Relaxed structures from a DFT study of the reaction NH3* → NH2* + H* on Ru(10-15) precovered with 8.9 O per nm²

They can include metastable forms and reference structures, such as a clean host or a free molecule. Learned potentials proposed many of the starting structures, and made any amorphous part.

A slab (O12Ru80), relaxed in rev-vdW-DF2 with the first 40 atoms held:
92
Lattice="12.5651 0 0 -1.1695 10.7792 0 0 0 22.5" pbc="T T F"
Ru 6.883 0.747 6
Ru 6.591 3.442 6
Ru 6.299 6.136 6
Ru 6.006 8.831 6
Ru 0.308 0.034 6.134
Ru 0.016 2.728 6.134
Ru -0.276 5.423 6.134
Ru -0.569 8.118 6.134
Ru 4.544 1.856 6.804
Ru 4.252 4.551 6.804
Ru 3.96 7.246 6.804
Ru 3.667 9.941 6.804
Ru 10.535 1.143 6.937
Ru 10.242 3.838 6.937
Ru 9.95 6.533 6.937
Ru 9.657 9.227 6.937
Ru 2.498 0.271 7.607
Ru 2.205 2.966 7.607
Ru 1.913 5.661 7.607
Ru 1.621 8.355 7.607
Ru 8.196 2.252 7.741
Ru 7.903 4.947 7.741
Ru 7.611 7.642 7.741
Ru 7.318 10.337 7.741
Ru 0.159 1.381 8.411
Ru -0.134 4.075 8.411
Ru -0.426 6.77 8.411
Ru -0.718 9.465 8.411
Ru 6.149 0.667 8.544
Ru 5.857 3.362 8.544
Ru 5.564 6.057 8.544
Ru 5.272 8.752 8.544
Ru 10.385 2.49 9.214
Ru 10.092 5.185 9.214
Ru 9.8 7.88 9.214
Ru 9.508 10.574 9.214
Ru 3.81 1.777 9.348
Ru 3.518 4.471 9.348
Ru 3.225 7.166 9.348
Ru 2.933 9.861 9.348
Ru 8.368 0.907 10.017
Ru 8.061 3.596 10.01
Ru 7.772 6.309 10.009
Ru 7.438 8.989 9.983
Ru 1.773 0.162 10.143
Ru 1.454 2.904 10.113
Ru 0.876 8.286 10.114
Ru 1.19 5.555 10.156
Ru 5.967 2.016 10.794
Ru 5.679 4.704 10.79
Ru 5.38 7.414 10.82
Ru 5.095 10.083 10.813
Ru 11.963 1.295 10.95
Ru 11.658 4.008 10.895
Ru 11.363 6.683 10.93
Ru 11.134 9.383 10.907
Ru 3.958 0.429 11.625
Ru 3.701 3.138 11.64
Ru 3.382 5.804 11.616
Ru 9.077 7.788 11.74
Ru 3.102 8.517 11.654
Ru 8.806 10.512 11.74
Ru 9.644 2.383 11.828
Ru 9.317 5.15 11.8
Ru 1.593 1.498 12.335
Ru 0.977 6.883 12.361
Ru 7.573 0.927 12.467
Ru 1.2 4.293 12.473
Ru 7.016 6.115 12.466
Ru 6.68 8.908 12.507
Ru 0.649 9.717 12.485
Ru 7.42 3.533 12.609
Ru 11.525 5.425 13.143
Ru 12.159 0.092 13.214
Ru 11.844 2.574 13.229
O 2.489 2.977 13.245
Ru 11.257 7.966 13.152
O 8.537 9.109 13.171
O 1.911 8.356 13.268
Ru 5.329 1.946 13.365
Ru 5.044 4.632 13.365
Ru 4.824 7.305 13.369
Ru 4.529 10.071 13.37
O 8.63 2.218 13.589
O 8.327 5.075 13.591
O 0.083 4.221 14.177
O -0.496 9.392 14.172
O 5.326 0.584 14.713
O 11.82 1.292 14.651
O 4.884 3.257 14.682
O 4.721 5.963 14.709
O 4.638 8.686 14.681
